Relaxed structures: Fm-3m Pt(100) on Pm-3m HoMg(100)

9 cells of Pt(100) on 5 of HoMg(100), with [01-1] along [012]; the film is strained by +0.8% and +0.8% in the plane and −1.3% along its normal. The learned potential PET-MAD placed the film on the substrate, for up to three pairs of terminations. DFT then relaxed up to 6 Å on each side of the interface, with the rest of the substrate held and the rest of the film rigid, and the same atoms of each slab alone.

The interface (Ho20Mg20Pt54), relaxed in r2SCAN+rVV10:
94
Lattice="3.7637 7.5273 0 -7.5273 3.7637 0 0 0 40.32" pbc="T T F"
Mg -1.882 1.882 7.446
Mg -5.646 5.645 7.446
Mg -1.882 5.645 7.446
Mg 1.881 5.645 7.446
Mg -1.882 9.409 7.446
Ho -3.766 3.763 9.42
Ho -0.002 3.763 9.42
Ho -3.766 7.527 9.42
Ho -0.002 7.527 9.42
Ho 3.762 7.527 9.42
Mg -1.88 1.881 11.347
Mg -5.644 5.645 11.347
Mg -1.88 5.645 11.347
Mg 1.883 5.645 11.347
Mg -1.88 9.409 11.347
Ho 0 0 13.24
Ho -3.764 3.764 13.24
Ho 0 3.764 13.24
Ho -3.764 7.527 13.24
Ho 0 7.527 13.24
Mg -1.882 1.882 15.122
Mg -5.645 5.646 15.122
Mg -1.882 5.646 15.122
Mg 1.882 5.645 15.122
Mg -1.882 9.409 15.122
Ho -7.522 3.761 16.823
Ho -3.775 3.731 16.931
Ho 0.065 3.793 16.962
Ho -3.77 7.503 16.979
Ho -0.054 7.545 17.001
Mg -1.797 1.854 18.703
Mg -5.703 5.518 18.834
Mg -1.894 5.558 18.818
Mg 2.006 5.76 18.833
Mg -2.032 9.53 18.932
Ho -0.194 0.305 21.096
Ho -3.261 3.349 21.141
Ho 0.356 4.124 21.095
Ho -3.952 6.97 21.145
Ho -0.387 7.648 21.107
Pt -6.2 5.935 22.769
Pt 1.428 8.543 22.906
Pt -1.214 9.815 22.928
Pt -4.948 8.65 22.961
Pt -1.218 3.463 23.106
Pt 0.125 5.997 23.149
Pt -3.683 4.932 23.178
Pt -2.299 7.329 23.172
Pt -3.629 11.005 23.514
Pt -3.068 2.881 25.092
Pt 0.756 4.103 25.078
Pt -1.762 5.403 25.112
Pt -4.34 6.743 25.109
Pt -0.454 7.971 25.125
Pt -0.536 1.698 25.151
Pt -5.472 4.22 25.157
Pt 1.932 6.636 25.183
Pt -2.97 9.098 25.196
Pt -1.154 3.541 27.051
Pt -3.639 4.81 27.056
Pt -6.166 6.047 27.086
Pt 0.101 6.029 27.065
Pt -2.376 7.279 27.075
Pt -4.909 8.556 27.09
Pt 1.38 8.556 27.089
Pt -1.131 9.821 27.09
Pt -3.642 11.058 27.056
Pt -0.51 1.654 28.976
Pt -3.019 2.909 28.976
Pt -5.528 4.163 28.976
Pt 0.744 4.163 28.976
Pt -1.765 5.418 28.976
Pt -4.274 6.672 28.976
Pt 1.999 6.672 28.976
Pt -0.51 7.927 28.976
Pt -3.019 9.181 28.976
Pt -1.136 3.536 30.911
Pt -3.645 4.791 30.911
Pt -6.154 6.045 30.911
Pt 0.118 6.045 30.911
Pt -2.391 7.3 30.911
Pt -4.9 8.554 30.911
Pt 1.373 8.554 30.911
Pt -1.136 9.809 30.911
Pt -3.645 11.064 30.911
Pt -0.508 1.656 32.798
Pt -3.017 2.911 32.798
Pt -5.526 4.165 32.798
Pt 0.746 4.165 32.798
Pt -1.763 5.42 32.798
Pt -4.272 6.674 32.798
Pt 2.001 6.674 32.798
Pt -0.508 7.929 32.798
Pt -3.017 9.183 32.798

The strained slab of Fm-3m Pt(100) alone (Pt54), relaxed in r2SCAN+rVV10:
54
Lattice="3.7637 7.5273 0 -7.5273 3.7637 0 0 0 23.04" pbc="T T F"
Pt -1.134 3.525 6.747
Pt -3.643 4.779 6.747
Pt -6.152 6.034 6.747
Pt 0.121 6.033 6.748
Pt -2.388 7.288 6.747
Pt -4.897 8.543 6.748
Pt 1.375 8.542 6.747
Pt -1.134 9.797 6.747
Pt -3.643 11.052 6.747
Pt -0.506 1.642 8.648
Pt -3.015 2.897 8.648
Pt -5.524 4.152 8.647
Pt 0.748 4.152 8.648
Pt -1.761 5.406 8.648
Pt -4.27 6.661 8.648
Pt 2.003 6.661 8.648
Pt -0.506 7.915 8.648
Pt -3.015 9.17 8.648
Pt -1.135 3.524 10.57
Pt -3.644 4.778 10.57
Pt -6.153 6.032 10.57
Pt 0.12 6.033 10.57
Pt -2.389 7.287 10.57
Pt -4.898 8.542 10.57
Pt 1.375 8.542 10.57
Pt -1.134 9.796 10.57
Pt -3.644 11.051 10.57
Pt -0.507 1.641 12.485
Pt -3.017 2.896 12.485
Pt -5.526 4.15 12.485
Pt 0.747 4.15 12.485
Pt -1.762 5.405 12.485
Pt -4.271 6.66 12.485
Pt 2.002 6.66 12.485
Pt -0.507 7.914 12.485
Pt -3.017 9.169 12.485
Pt -1.133 3.524 14.42
Pt -3.642 4.778 14.42
Pt -6.152 6.033 14.42
Pt 0.121 6.033 14.42
Pt -2.388 7.287 14.42
Pt -4.897 8.542 14.42
Pt 1.376 8.542 14.42
Pt -1.133 9.796 14.42
Pt -3.642 11.051 14.42
Pt -0.505 1.643 16.307
Pt -3.014 2.898 16.307
Pt -5.524 4.153 16.307
Pt 0.749 4.153 16.307
Pt -1.76 5.407 16.307
Pt -4.269 6.662 16.307
Pt 2.004 6.662 16.307
Pt -0.505 7.916 16.307
Pt -3.014 9.171 16.307

The interface (Ho20Mg20Pt54), relaxed in r2SCAN+rVV10:
94
Lattice="3.7637 7.5273 0 -7.5273 3.7637 0 0 0 38.4" pbc="T T F"
Ho -0.003 0.002 7.098
Ho -3.767 3.766 7.098
Ho -0.003 3.766 7.098
Ho -3.767 7.53 7.098
Ho -0.003 7.53 7.098
Mg -1.883 1.885 8.954
Mg -5.646 5.649 8.954
Mg -1.883 5.649 8.954
Mg 1.881 5.649 8.954
Mg -1.883 9.412 8.954
Ho -0.005 0.002 10.87
Ho -3.769 3.766 10.87
Ho -0.005 3.766 10.87
Ho -3.769 7.529 10.87
Ho -0.005 7.529 10.87
Mg -1.882 1.882 12.79
Mg -5.645 5.646 12.79
Mg -1.882 5.646 12.79
Mg 1.882 5.645 12.79
Mg -1.882 9.409 12.79
Ho 0 0 14.671
Ho -3.764 3.764 14.671
Ho 0 3.764 14.671
Ho -3.764 7.527 14.671
Ho 0 7.527 14.671
Mg -1.741 1.778 16.678
Mg -5.776 5.79 16.663
Mg -1.76 5.764 16.663
Mg -2.012 9.26 16.676
Mg 1.858 5.614 16.886
Ho -3.792 3.768 17.586
Ho -0.411 0.294 19.183
Ho -3.434 7.877 19.156
Ho 0.416 3.303 19.254
Ho -0.425 7.05 19.274
Mg -2.841 1.998 19.842
Mg -5.471 2.766 19.866
Mg -2.069 4.61 19.884
Mg -4.684 5.403 19.91
Mg 1.861 5.589 20.085
Pt -1.102 2.587 21.531
Pt -6.48 4.808 21.509
Pt -0.133 5.134 21.522
Pt -2.656 6.41 21.498
Pt -5.204 7.354 21.517
Pt 1.435 7.596 21.501
Pt -1.115 8.56 21.544
Pt -3.653 9.784 21.496
Pt -3.774 3.687 21.65
Pt 1.873 5.586 23.527
Pt -0.639 0.564 23.619
Pt -3.13 1.807 23.596
Pt -5.675 3.063 23.586
Pt 0.616 3.072 23.614
Pt -1.886 4.351 23.586
Pt -4.419 5.595 23.576
Pt -0.638 6.836 23.621
Pt -3.147 8.09 23.614
Pt -1.277 2.455 25.535
Pt -3.779 3.703 25.519
Pt -6.275 4.952 25.537
Pt -0.001 4.959 25.524
Pt -2.529 6.2 25.535
Pt -5.035 7.474 25.521
Pt 1.248 7.454 25.527
Pt -1.262 8.729 25.536
Pt -3.785 9.967 25.524
Pt -0.64 0.565 27.433
Pt -3.149 1.819 27.433
Pt -5.658 3.074 27.433
Pt 0.615 3.074 27.433
Pt -1.894 4.328 27.433
Pt -4.403 5.583 27.433
Pt 1.869 5.583 27.433
Pt -0.64 6.837 27.433
Pt -3.149 8.092 27.433
Pt -1.265 2.447 29.368
Pt -3.775 3.701 29.368
Pt -6.284 4.956 29.368
Pt -0.011 4.956 29.368
Pt -2.52 6.211 29.368
Pt -5.029 7.465 29.368
Pt 1.244 7.465 29.368
Pt -1.265 8.72 29.368
Pt -3.775 9.974 29.368
Pt -0.638 0.567 31.255
Pt -3.147 1.821 31.255
Pt -5.656 3.076 31.255
Pt 0.617 3.076 31.255
Pt -1.892 4.33 31.255
Pt -4.401 5.585 31.255
Pt 1.872 5.585 31.255
Pt -0.638 6.84 31.255
Pt -3.147 8.094 31.255
